Relaxed point defects in ZnO (P63mc)

Each is one defect in a periodic cell, named by the atoms that it adds and removes. Nearby atoms may have rearranged, and its site needn't be the most stable one. Unless it was free, the lattice is the bulk crystal's, which may come from another functional.

Cr in place of one Zn atom (CrO36Zn35, charge +4), loosely relaxed in r2SCAN:
72
Lattice="9.7045 0 0 4.8523 8.4044 0 0 0 10.4244" pbc="T T T"
Zn 3.352 1.934 0.027
Zn 6.372 1.933 0.023
Cr 9.711 1.874 0.018
Zn 7.973 4.744 0.038
Zn 11.438 4.735 0.027
Zn 6.479 7.333 0.036
Zn 12.948 7.343 0.026
Zn 9.716 7.477 0.035
O 9.708 1.864 1.679
O 4.854 4.667 1.944
O 3.224 1.866 1.953
O 6.486 1.865 1.953
O 8.096 4.659 1.962
O 11.318 4.656 1.955
O 6.464 7.483 1.959
O 9.708 7.47 1.991
O 12.95 7.481 1.954
Zn 4.853 0.928 2.628
Zn 3.253 3.742 2.63
Zn 6.453 3.741 2.63
Zn 4.853 6.514 2.63
Zn 8.095 6.541 2.633
Zn 11.319 6.538 2.629
Zn 1.762 0.853 2.695
Zn 7.947 0.85 2.694
Zn 9.708 3.899 2.695
O 1.62 0.94 4.603
O 4.86 0.943 4.58
O 8.101 0.942 4.6
O 3.239 3.737 4.582
O 6.48 3.735 4.584
O 9.712 3.736 4.604
O 4.858 6.546 4.583
O 8.092 6.537 4.585
O 11.336 6.538 4.581
Zn 3.267 1.887 5.22
Zn 6.456 1.885 5.224
Zn 9.715 1.873 5.202
Zn 4.861 4.674 5.199
Zn 8.068 4.683 5.224
Zn 11.356 4.686 5.222
Zn 6.475 7.447 5.22
Zn 9.716 7.476 5.2
Zn 12.949 7.451 5.224
O 3.237 1.862 7.213
O 6.474 1.865 7.218
O 9.71 1.864 7.223
O 4.856 4.667 7.174
O 8.093 4.664 7.218
O 11.325 4.664 7.215
O 6.474 7.47 7.214
O 9.709 7.467 7.172
O 12.943 7.469 7.217
Zn 1.638 0.92 7.649
Zn 8.073 0.922 7.648
Zn 9.709 3.75 7.649
Zn 4.856 0.91 7.782
Zn 3.255 3.739 7.773
Zn 6.456 3.742 7.775
Zn 4.856 6.515 7.774
Zn 8.107 6.542 7.78
Zn 11.308 6.542 7.782
O 4.86 0.926 9.779
O 3.227 3.73 9.763
O 6.489 3.731 9.766
O 8.11 6.548 9.777
O 11.318 6.544 9.779
O 4.862 6.552 9.764
O 1.382 1.086 9.903
O 8.33 1.08 9.903
O 9.72 3.458 9.906
Zn 4.858 4.669 10.405

Cr in place of one Zn atom (CrO36Zn35, atomic moments summing to 3.3 μB), relaxed in r2SCAN:
72
Lattice="9.7045 0 0 4.8523 8.4044 0 0 0 10.4244" pbc="T T T"
Zn 3.275 1.856 0.008
Zn 6.482 1.882 0
Zn 8.023 4.715 0.019
Zn 11.322 4.711 -0.001
Zn 6.471 7.394 0.038
Zn 9.712 7.476 0.005
O 9.741 1.865 1.834
O 3.248 1.855 1.973
O 6.499 1.86 1.968
O 4.84 4.657 1.967
O 8.081 4.659 1.984
O 11.316 4.666 1.967
O 6.471 7.452 1.998
O 9.712 7.466 1.976
O 12.95 7.482 1.966
Zn 1.644 0.914 2.612
Zn 4.875 0.927 2.612
Zn 8.109 0.932 2.613
Zn 3.225 3.724 2.613
Zn 6.452 3.728 2.613
Zn 9.701 3.745 2.61
Zn 4.843 6.517 2.615
Zn 8.102 6.53 2.622
Zn 11.332 6.537 2.609
O 1.615 0.938 4.574
O 4.865 0.941 4.584
O 8.121 0.951 4.579
O 3.23 3.73 4.584
O 6.469 3.737 4.583
O 9.708 3.723 4.575
O 4.853 6.534 4.585
O 8.096 6.54 4.589
O 11.335 6.54 4.582
Zn 3.243 1.865 5.211
Zn 6.486 1.873 5.205
Zn 4.849 4.666 5.209
Zn 8.088 4.671 5.203
Zn 11.326 4.674 5.207
Zn 6.472 7.468 5.205
Zn 9.717 7.476 5.204
Zn 12.95 7.479 5.208
Zn 9.729 1.877 5.255
O 3.239 1.857 7.197
O 6.486 1.866 7.192
O 9.733 1.879 7.247
O 4.838 4.661 7.187
O 8.073 4.672 7.182
O 11.316 4.677 7.192
O 6.466 7.463 7.186
O 9.708 7.472 7.182
O 12.946 7.485 7.194
Zn 1.649 0.904 7.807
Zn 4.865 0.929 7.805
Zn 8.092 0.937 7.795
Zn 3.223 3.728 7.81
Zn 6.456 3.737 7.81
Zn 9.691 3.776 7.791
Zn 4.849 6.524 7.811
Zn 8.091 6.539 7.801
Zn 11.324 6.547 7.804
O 1.6 0.876 9.843
O 4.88 0.938 9.789
O 8.2 1 9.826
O 3.19 3.713 9.791
O 6.451 3.738 9.79
O 9.644 3.769 9.808
O 4.848 6.524 9.79
O 8.099 6.553 9.781
O 11.338 6.563 9.787
Cr 9.784 1.917 10.351
Zn 4.817 4.652 10.417
Zn 12.96 7.474 10.423

Cr in place of one Zn atom (CrO36Zn35, charge +1, atomic moments summing to 2.7 μB), loosely relaxed in r2SCAN:
72
Lattice="9.7045 0 0 4.8523 8.4044 0 0 0 10.4244" pbc="T T T"
Zn 3.28 1.862 0.004
Zn 6.473 1.881 0.014
Zn 4.841 4.653 0.002
Zn 8.032 4.702 0.042
Zn 11.345 4.697 0.032
Zn 6.488 7.392 0.016
Zn 9.718 7.473 0.03
Zn 12.96 7.452 0.015
O 9.704 1.901 1.851
O 3.229 1.867 1.97
O 6.477 1.869 1.978
O 4.845 4.664 1.976
O 8.072 4.682 2.001
O 11.32 4.677 1.993
O 6.461 7.473 1.981
O 9.707 7.477 1.998
O 12.945 7.484 1.979
Zn 1.631 0.924 2.611
Zn 4.853 0.941 2.621
Zn 8.076 0.933 2.617
Zn 3.232 3.733 2.623
Zn 6.458 3.735 2.625
Zn 9.693 3.776 2.621
Zn 4.846 6.525 2.618
Zn 11.326 6.547 2.629
Zn 8.085 6.55 2.628
O 1.609 0.944 4.571
O 4.861 0.944 4.592
O 8.11 0.948 4.58
O 3.232 3.736 4.593
O 6.476 3.736 4.596
O 9.71 3.734 4.583
O 4.852 6.538 4.589
O 8.092 6.54 4.596
O 11.334 6.541 4.6
Zn 3.24 1.871 5.213
Zn 6.48 1.873 5.224
Zn 9.717 1.881 5.244
Zn 4.854 4.669 5.213
Zn 8.09 4.674 5.224
Zn 11.329 4.675 5.232
Zn 6.47 7.471 5.205
Zn 9.713 7.477 5.211
Zn 12.949 7.479 5.223
O 3.242 1.86 7.197
O 6.487 1.859 7.21
O 9.726 1.871 7.231
O 4.848 4.66 7.192
O 8.088 4.663 7.207
O 11.315 4.667 7.218
O 6.472 7.454 7.185
O 9.71 7.469 7.189
O 12.945 7.478 7.209
Zn 1.647 0.903 7.781
Zn 4.861 0.924 7.814
Zn 8.097 0.931 7.803
Zn 3.235 3.729 7.82
Zn 6.461 3.733 7.82
Zn 9.698 3.749 7.812
Zn 4.854 6.522 7.818
Zn 8.097 6.535 7.813
Zn 11.32 6.542 7.82
O 1.612 0.877 9.808
O 4.881 0.93 9.798
O 8.198 0.99 9.845
O 3.212 3.72 9.801
O 6.467 3.731 9.799
O 4.854 6.521 9.796
O 8.117 6.535 9.793
O 11.337 6.547 9.806
O 9.661 3.714 9.868
Cr 9.775 1.884 10.385

Cr in place of one Zn atom (CrO36Zn35, charge +3, atomic moments summing to 0.9 μB), relaxed in r2SCAN:
72
Lattice="9.7045 0 0 4.8523 8.4044 0 0 0 10.4244" pbc="T T T"
Zn 3.32 1.921 0.027
Zn 6.416 1.923 0.026
Cr 9.713 1.871 0.006
Zn 8.027 4.733 0.025
Zn 11.416 4.711 0.027
Zn 6.497 7.386 0.02
Zn 12.963 7.39 0.023
Zn 9.732 7.484 0.041
O 9.694 1.857 1.738
O 3.226 1.87 1.968
O 6.48 1.869 1.97
O 4.859 4.67 1.955
O 8.097 4.663 1.961
O 11.322 4.655 1.969
O 6.473 7.478 1.956
O 9.712 7.473 1.999
O 12.95 7.473 1.966
Zn 1.696 0.885 2.643
Zn 4.849 0.933 2.63
Zn 3.253 3.742 2.628
Zn 6.463 3.744 2.627
Zn 9.705 3.825 2.649
Zn 4.861 6.522 2.626
Zn 8.095 6.539 2.629
Zn 11.322 6.531 2.629
Zn 7.979 0.867 2.669
O 1.615 0.944 4.576
O 4.86 0.946 4.591
O 8.1 0.94 4.594
O 3.24 3.736 4.59
O 6.484 3.734 4.589
O 9.713 3.725 4.582
O 4.862 6.547 4.587
O 8.094 6.538 4.59
O 11.336 6.536 4.591
Zn 3.25 1.88 5.221
Zn 6.465 1.881 5.23
Zn 9.714 1.87 5.215
Zn 4.863 4.675 5.201
Zn 8.087 4.677 5.219
Zn 11.342 4.676 5.221
Zn 6.479 7.465 5.216
Zn 9.718 7.478 5.204
Zn 12.95 7.456 5.228
O 3.23 1.86 7.215
O 6.475 1.865 7.224
O 9.7 1.856 7.22
O 4.858 4.668 7.18
O 8.101 4.663 7.213
O 11.318 4.659 7.215
O 6.479 7.477 7.209
O 9.715 7.472 7.181
O 12.944 7.47 7.223
Zn 1.628 0.925 7.725
Zn 8.071 0.92 7.711
Zn 9.708 3.734 7.725
Zn 4.851 0.918 7.803
Zn 3.251 3.739 7.79
Zn 6.464 3.744 7.793
Zn 4.864 6.521 7.79
Zn 8.108 6.541 7.784
Zn 11.312 6.534 7.801
O 4.867 0.937 9.796
O 3.247 3.737 9.776
O 6.503 3.742 9.779
O 11.334 6.543 9.796
O 4.879 6.56 9.776
O 8.124 6.555 9.78
O 8.275 1.044 9.915
O 1.449 1.076 9.871
O 9.745 3.515 9.869
Zn 4.873 4.679 10.411

Cr in place of one Zn atom (CrO70Zn69, charge +2, atomic moments summing to 1.8 μB), relaxed in r2SCAN:
140
Lattice="9.7045 5.6029 -5.2122 3.2348 11.2058 5.2122 11.322 -2.8015 5.2122" pbc="T T T"
O 9.704 7.472 -3.447
O 8.102 4.682 -3.255
O 11.309 4.679 -3.254
Zn 6.472 3.73 -2.619
Zn 9.706 3.717 -2.598
Zn 8.043 6.512 -2.594
Zn 11.365 6.509 -2.594
O 8.104 6.546 -0.657
O 11.31 6.55 -0.656
O 9.711 9.321 -0.655
O 1.474 1.012 -0.589
O 6.472 3.739 -0.648
O 9.708 3.742 -0.63
O 12.939 3.739 -0.636
O 16.197 3.732 -0.647
O 14.551 6.536 -0.649
O 12.941 9.339 -0.639
O 11.32 12.134 -0.649
Zn 3.281 1.902 0
Zn 6.466 1.872 -0.019
Zn 9.699 1.874 -0.008
Zn 12.941 1.874 -0.005
Zn 4.865 4.676 -0.015
Zn 8.088 4.67 -0.004
Zn 11.326 4.676 -0.001
Zn 14.559 4.67 -0.022
Zn 17.739 4.699 0.005
Zn 6.471 7.47 -0.004
Zn 9.707 7.472 0.023
Zn 12.945 7.477 0
Zn 16.16 7.476 -0.018
Zn 8.095 10.272 -0.001
Zn 11.332 10.273 0.001
Zn 14.563 10.275 -0.011
Zn 12.938 13.057 -0.019
O 4.839 -0.932 1.967
O 3.212 1.872 1.951
O 6.454 1.869 1.956
O 9.702 1.867 1.988
O 12.939 1.87 1.99
O 16.187 1.875 1.956
O 1.61 4.646 1.951
O 4.846 4.665 1.955
O 8.086 4.671 1.964
O 11.325 4.679 1.969
O 14.566 4.674 1.958
O 17.809 4.675 1.958
O 6.471 7.467 1.964
O 9.703 7.47 1.982
O 12.939 7.472 1.971
O 16.176 7.47 1.961
O 19.412 7.454 1.958
O 8.097 10.27 1.969
O 11.322 10.271 1.972
O 14.556 10.273 1.97
O 17.789 10.264 1.964
O 9.712 13.079 1.957
O 12.939 13.077 1.961
O 16.165 13.076 1.963
Zn 11.32 0.949 2.523
Zn 4.847 0.933 2.591
Zn 8.065 0.943 2.577
Zn 14.577 0.945 2.577
Zn 3.246 3.741 2.611
Zn 6.468 3.739 2.588
Zn 16.17 3.739 2.593
Zn 9.705 3.75 2.583
Zn 12.946 3.755 2.584
Zn 4.854 6.532 2.588
Zn 8.083 6.534 2.603
Zn 11.326 6.545 2.609
Zn 14.556 6.542 2.597
Zn 17.775 6.547 2.615
Zn 21.024 6.588 2.62
Zn 6.483 9.33 2.582
Zn 9.713 9.338 2.609
Zn 12.941 9.34 2.604
Zn 16.169 9.339 2.601
Zn 19.398 9.342 2.601
Zn 8.107 12.136 2.584
Zn 11.326 12.137 2.598
Zn 14.554 12.136 2.6
Zn 17.776 12.131 2.594
Zn 16.173 14.929 2.601
O 9.842 -1.79 4.623
O 11.319 0.772 4.622
O 8.095 0.928 4.561
O 14.549 0.931 4.558
O 6.474 3.733 4.564
O 9.718 3.718 4.564
O 12.926 3.716 4.565
O 16.179 3.734 4.564
O 4.853 6.54 4.563
O 8.086 6.536 4.577
O 11.325 6.536 4.587
O 14.558 6.53 4.579
O 17.8 6.535 4.581
O 3.234 9.346 4.561
O 9.706 9.342 4.588
O 12.943 9.34 4.591
O 16.179 9.333 4.59
O 19.413 9.336 4.576
O 6.462 9.358 4.564
O 8.061 12.139 4.565
O 11.317 12.144 4.58
O 14.554 12.146 4.589
O 17.785 12.136 4.58
O 21.035 12.16 4.565
Cr 11.319 -0.935 5.178
Zn 9.647 1.901 5.218
Zn 12.991 1.895 5.213
Zn 8.085 4.669 5.198
Zn 11.32 4.675 5.205
Zn 14.559 4.664 5.193
Zn 6.469 7.468 5.197
Zn 9.701 7.469 5.206
Zn 12.944 7.47 5.202
Zn 16.177 7.462 5.202
Zn 4.852 10.205 5.218
Zn 8.091 10.268 5.205
Zn 11.324 10.277 5.203
Zn 14.563 10.276 5.187
Zn 17.799 10.27 5.207
Zn 21.029 10.272 5.19
Zn 22.644 13.011 5.216
Zn 19.399 13.068 5.19
O 11.317 4.655 7.179
O 14.55 4.654 7.168
O 9.693 7.465 7.186
O 12.936 7.469 7.2
O 16.172 7.468 7.199
O 11.321 10.27 7.2
O 14.559 10.274 7.203
O 17.792 10.271 7.202
Zn 12.929 9.331 7.729
Zn 16.187 9.328 7.733
Zn 12.936 3.73 7.803
Zn 11.306 6.524 7.793
Zn 14.553 6.512 7.788
Zn 9.687 9.331 7.794

Cr in place of one Zn atom (CrO36Zn35, charge +3, atomic moments summing to 0.9 μB), loosely relaxed in HSE06:
72
Lattice="9.7045 0 0 4.8523 8.4044 0 0 0 10.4244" pbc="T T T"
Zn 3.335 1.93 0.034
Zn 6.397 1.928 0.028
Cr 9.717 1.874 0.006
Zn 8.004 4.732 0.029
Zn 11.431 4.72 0.034
Zn 6.487 7.367 0.028
Zn 12.96 7.373 0.027
Zn 9.725 7.478 0.032
O 9.705 1.865 1.712
O 3.229 1.872 1.97
O 6.482 1.872 1.967
O 4.859 4.671 1.961
O 8.096 4.663 1.961
O 11.326 4.657 1.97
O 6.473 7.477 1.96
O 9.714 7.471 1.991
O 12.953 7.473 1.966
Zn 4.852 0.929 2.63
Zn 3.257 3.744 2.637
Zn 6.461 3.745 2.633
Zn 4.861 6.521 2.633
Zn 8.101 6.541 2.63
Zn 11.322 6.534 2.63
Zn 1.723 0.872 2.658
Zn 7.964 0.859 2.673
Zn 9.707 3.855 2.659
O 1.616 0.94 4.584
O 4.859 0.942 4.592
O 8.098 0.938 4.594
O 3.24 3.736 4.596
O 6.483 3.737 4.593
O 9.711 3.727 4.585
O 4.863 6.544 4.593
O 8.094 6.538 4.591
O 11.336 6.535 4.592
Zn 3.254 1.878 5.22
Zn 6.46 1.883 5.222
Zn 9.712 1.869 5.202
Zn 4.862 4.673 5.207
Zn 8.083 4.68 5.22
Zn 11.344 4.677 5.22
Zn 6.48 7.458 5.219
Zn 9.717 7.475 5.206
Zn 12.95 7.452 5.222
O 3.233 1.862 7.218
O 6.477 1.866 7.222
O 9.704 1.861 7.21
O 4.857 4.668 7.188
O 8.099 4.667 7.217
O 11.32 4.663 7.218
O 6.479 7.475 7.217
O 9.715 7.471 7.186
O 12.946 7.47 7.222
Zn 1.627 0.928 7.691
Zn 8.079 0.924 7.675
Zn 9.708 3.738 7.69
Zn 4.853 0.918 7.796
Zn 3.252 3.74 7.791
Zn 6.463 3.745 7.792
Zn 4.862 6.52 7.792
Zn 8.11 6.544 7.788
Zn 11.314 6.538 7.797
O 4.864 0.932 9.795
O 3.244 3.737 9.782
O 6.496 3.738 9.781
O 8.115 6.55 9.787
O 11.33 6.542 9.795
O 4.872 6.555 9.781
O 1.429 1.093 9.871
O 8.299 1.058 9.921
O 9.748 3.489 9.866
Zn 4.868 4.676 10.416

Cr in place of one Zn atom (CrO36Zn35, charge +2, atomic moments summing to 1.9 μB), relaxed in HSE06:
72
Lattice="9.7045 0 0 4.8523 8.4044 0 0 0 10.4244" pbc="T T T"
Zn 3.292 1.904 0.024
Zn 6.426 1.904 0.022
Zn 4.86 4.673 0.001
Zn 8.04 4.702 0.024
Zn 11.384 4.7 0.024
Zn 6.476 7.411 0.022
Zn 12.949 7.412 0.022
Zn 9.713 7.475 0.03
O 9.708 1.867 1.782
O 3.231 1.869 1.975
O 6.481 1.87 1.975
O 4.856 4.669 1.974
O 8.094 4.662 1.974
O 11.323 4.661 1.975
O 6.47 7.475 1.974
O 9.709 7.47 1.994
O 12.948 7.475 1.974
Zn 1.676 0.9 2.637
Zn 4.856 0.931 2.628
Zn 8.033 0.9 2.639
Zn 3.247 3.74 2.631
Zn 6.463 3.74 2.631
Zn 9.707 3.795 2.638
Zn 4.856 6.525 2.63
Zn 8.093 6.536 2.63
Zn 11.324 6.536 2.629
O 1.613 0.942 4.582
O 4.86 0.941 4.597
O 8.105 0.942 4.583
O 3.238 3.735 4.598
O 6.482 3.736 4.598
O 9.712 3.724 4.583
O 4.86 6.544 4.598
O 8.091 6.537 4.598
O 11.334 6.536 4.597
Zn 3.247 1.873 5.222
Zn 6.473 1.874 5.223
Zn 9.713 1.87 5.226
Zn 4.86 4.672 5.212
Zn 8.091 4.674 5.224
Zn 11.335 4.674 5.223
Zn 6.477 7.468 5.223
Zn 9.714 7.474 5.212
Zn 12.949 7.467 5.223
O 3.23 1.861 7.217
O 6.48 1.862 7.218
O 9.707 1.865 7.222
O 4.855 4.668 7.193
O 8.099 4.664 7.218
O 11.317 4.663 7.217
O 6.475 7.478 7.218
O 9.709 7.469 7.194
O 12.942 7.477 7.218
Zn 1.626 0.929 7.76
Zn 4.855 0.922 7.803
Zn 8.084 0.928 7.758
Zn 3.246 3.738 7.804
Zn 6.463 3.739 7.804
Zn 9.708 3.738 7.761
Zn 4.856 6.525 7.805
Zn 8.099 6.54 7.803
Zn 11.316 6.539 7.803
O 4.858 0.933 9.8
O 3.235 3.734 9.791
O 6.484 3.735 9.792
O 4.86 6.548 9.792
O 8.101 6.542 9.798
O 11.325 6.54 9.8
O 1.474 1.027 9.868
O 8.239 1.021 9.868
O 9.714 3.563 9.866
Cr 9.708 1.868 10.423

Cr in place of one Zn atom (CrO36Zn35, charge +1, atomic moments summing to 2.7 μB), loosely relaxed in HSE06:
72
Lattice="9.7045 0 0 4.8523 8.4044 0 0 0 10.4244" pbc="T T T"
Zn 3.277 1.847 0.01
Zn 6.489 1.881 0.012
Zn 4.829 4.649 0.004
Zn 8.04 4.695 0.027
Zn 11.336 4.705 0.014
Zn 6.48 7.403 0.024
Zn 9.716 7.471 0.016
Zn 12.963 7.462 0.013
O 9.72 1.9 1.827
O 3.227 1.864 1.979
O 6.485 1.871 1.979
O 4.841 4.664 1.98
O 8.075 4.674 1.992
O 11.316 4.673 1.979
O 6.462 7.471 1.991
O 9.706 7.473 1.988
O 12.949 7.489 1.98
Zn 1.626 0.924 2.619
Zn 4.859 0.938 2.617
Zn 8.093 0.942 2.612
Zn 3.227 3.734 2.622
Zn 6.456 3.737 2.627
Zn 9.695 3.766 2.62
Zn 4.845 6.525 2.622
Zn 8.088 6.544 2.628
Zn 11.329 6.546 2.621
O 1.611 0.943 4.585
O 4.862 0.942 4.592
O 8.115 0.95 4.58
O 3.232 3.734 4.596
O 6.471 3.736 4.6
O 9.708 3.73 4.587
O 4.854 6.538 4.595
O 8.094 6.543 4.599
O 11.334 6.544 4.595
Zn 3.243 1.869 5.219
Zn 6.482 1.87 5.218
Zn 9.716 1.879 5.248
Zn 4.852 4.67 5.22
Zn 8.087 4.675 5.215
Zn 11.327 4.678 5.219
Zn 6.472 7.469 5.213
Zn 9.714 7.477 5.216
Zn 12.95 7.48 5.219
O 3.239 1.856 7.207
O 6.489 1.863 7.206
O 4.844 4.658 7.201
O 8.087 4.663 7.2
O 11.315 4.668 7.208
O 6.471 7.457 7.197
O 9.71 7.468 7.197
O 12.948 7.478 7.207
O 9.729 1.875 7.251
Zn 1.648 0.9 7.805
Zn 4.866 0.926 7.812
Zn 8.093 0.929 7.797
Zn 3.23 3.728 7.816
Zn 6.463 3.736 7.816
Zn 9.697 3.762 7.814
Zn 4.854 6.521 7.816
Zn 8.096 6.534 7.813
Zn 11.325 6.542 7.814
O 1.593 0.889 9.835
O 4.89 0.934 9.8
O 8.212 0.992 9.833
O 3.2 3.707 9.803
O 6.461 3.733 9.799
O 4.854 6.521 9.799
O 8.106 6.535 9.796
O 11.342 6.556 9.8
O 9.665 3.705 9.86
Cr 9.753 1.89 10.381

Cr in place of one Zn atom (CrO36Zn35, atomic moments summing to 2.2 μB), loosely relaxed in HSE06:
72
Lattice="9.7045 0 0 4.8523 8.4044 0 0 0 10.4244" pbc="T T T"
Zn 3.276 1.852 0.003
Zn 6.47 1.887 0.006
Zn 8.028 4.701 0.022
Zn 11.332 4.698 0.005
Zn 6.483 7.39 0.017
Zn 9.716 7.471 0.009
Zn 12.958 7.469 0.002
O 9.721 1.892 1.811
O 3.234 1.864 1.972
O 6.488 1.871 1.974
O 4.843 4.666 1.969
O 8.08 4.67 1.986
O 11.317 4.674 1.973
O 6.467 7.466 1.983
O 9.71 7.473 1.981
O 12.95 7.491 1.97
Zn 1.631 0.922 2.601
Zn 4.862 0.936 2.609
Zn 8.096 0.943 2.605
Zn 3.23 3.734 2.61
Zn 6.455 3.74 2.615
Zn 9.699 3.762 2.61
Zn 4.847 6.526 2.61
Zn 8.094 6.543 2.617
Zn 11.331 6.547 2.612
O 1.607 0.942 4.566
O 4.86 0.94 4.584
O 8.115 0.949 4.573
O 3.23 3.733 4.585
O 6.471 3.736 4.588
O 9.708 3.725 4.576
O 4.852 6.537 4.584
O 8.092 6.54 4.589
O 11.333 6.542 4.587
Zn 3.238 1.866 5.205
Zn 6.48 1.87 5.207
Zn 9.718 1.876 5.244
Zn 4.85 4.669 5.207
Zn 8.088 4.672 5.206
Zn 11.325 4.675 5.211
Zn 6.47 7.471 5.201
Zn 9.712 7.475 5.206
Zn 12.949 7.479 5.209
O 3.241 1.857 7.193
O 6.488 1.864 7.196
O 9.73 1.873 7.243
O 4.844 4.661 7.188
O 8.087 4.666 7.193
O 11.316 4.67 7.202
O 6.472 7.458 7.185
O 9.713 7.47 7.186
O 12.948 7.483 7.199
Zn 1.65 0.902 7.797
Zn 4.865 0.929 7.802
Zn 8.093 0.934 7.793
Zn 3.231 3.727 7.807
Zn 6.462 3.737 7.804
Zn 9.698 3.76 7.801
Zn 4.855 6.524 7.806
Zn 8.097 6.537 7.801
Zn 11.328 6.544 7.804
O 1.62 0.868 9.827
O 4.882 0.93 9.789
O 8.196 1.014 9.837
O 3.201 3.712 9.793
O 6.457 3.735 9.787
O 9.645 3.706 9.848
O 4.848 6.526 9.789
O 8.112 6.535 9.783
O 11.34 6.551 9.792
Cr 9.773 1.884 10.36
Zn 4.827 4.654 10.417

Cr in place of one Zn atom (CrO36Zn35, charge +4), loosely relaxed in HSE06:
72
Lattice="9.7045 0 0 4.8523 8.4044 0 0 0 10.4244" pbc="T T T"
Zn 3.375 1.946 0.038
Zn 6.35 1.944 0.036
Cr 9.712 1.874 0.015
Zn 11.463 4.745 0.039
Zn 7.952 4.751 0.042
Zn 6.476 7.309 0.041
Zn 12.948 7.318 0.037
Zn 9.713 7.473 0.032
O 9.708 1.867 1.651
O 4.855 4.669 1.945
O 3.229 1.871 1.957
O 6.484 1.872 1.958
O 8.091 4.659 1.959
O 11.324 4.657 1.959
O 6.465 7.476 1.959
O 9.709 7.47 1.987
O 12.953 7.477 1.958
Zn 4.856 0.924 2.629
Zn 3.258 3.746 2.637
Zn 6.451 3.746 2.637
Zn 4.855 6.512 2.638
Zn 8.1 6.542 2.632
Zn 11.318 6.54 2.63
Zn 1.804 0.827 2.705
Zn 7.905 0.826 2.708
Zn 9.707 3.948 2.707
O 1.625 0.935 4.605
O 4.86 0.94 4.582
O 8.092 0.935 4.607
O 3.24 3.737 4.587
O 6.478 3.738 4.588
O 9.71 3.739 4.607
O 4.86 6.541 4.589
O 8.092 6.538 4.585
O 11.333 6.538 4.582
Zn 3.272 1.888 5.219
Zn 6.448 1.891 5.221
Zn 9.711 1.87 5.175
Zn 4.859 4.673 5.206
Zn 8.063 4.689 5.22
Zn 11.36 4.688 5.219
Zn 6.476 7.439 5.22
Zn 12.949 7.439 5.221
Zn 9.714 7.474 5.202
O 3.242 1.867 7.217
O 6.471 1.869 7.219
O 9.708 1.866 7.203
O 4.856 4.667 7.185
O 8.088 4.671 7.219
O 11.329 4.67 7.217
O 6.475 7.466 7.219
O 9.709 7.47 7.179
O 12.944 7.465 7.219
Zn 1.636 0.924 7.586
Zn 8.076 0.923 7.589
Zn 9.708 3.751 7.583
Zn 4.856 0.91 7.786
Zn 3.255 3.743 7.78
Zn 6.456 3.744 7.781
Zn 4.857 6.515 7.78
Zn 8.111 6.547 7.786
Zn 11.307 6.546 7.786
O 4.86 0.921 9.786
O 3.229 3.729 9.773
O 6.487 3.729 9.774
O 8.108 6.546 9.785
O 11.317 6.544 9.787
O 4.859 6.551 9.773
O 1.36 1.095 9.904
O 8.353 1.089 9.905
O 9.718 3.433 9.902
Zn 4.857 4.669 10.404
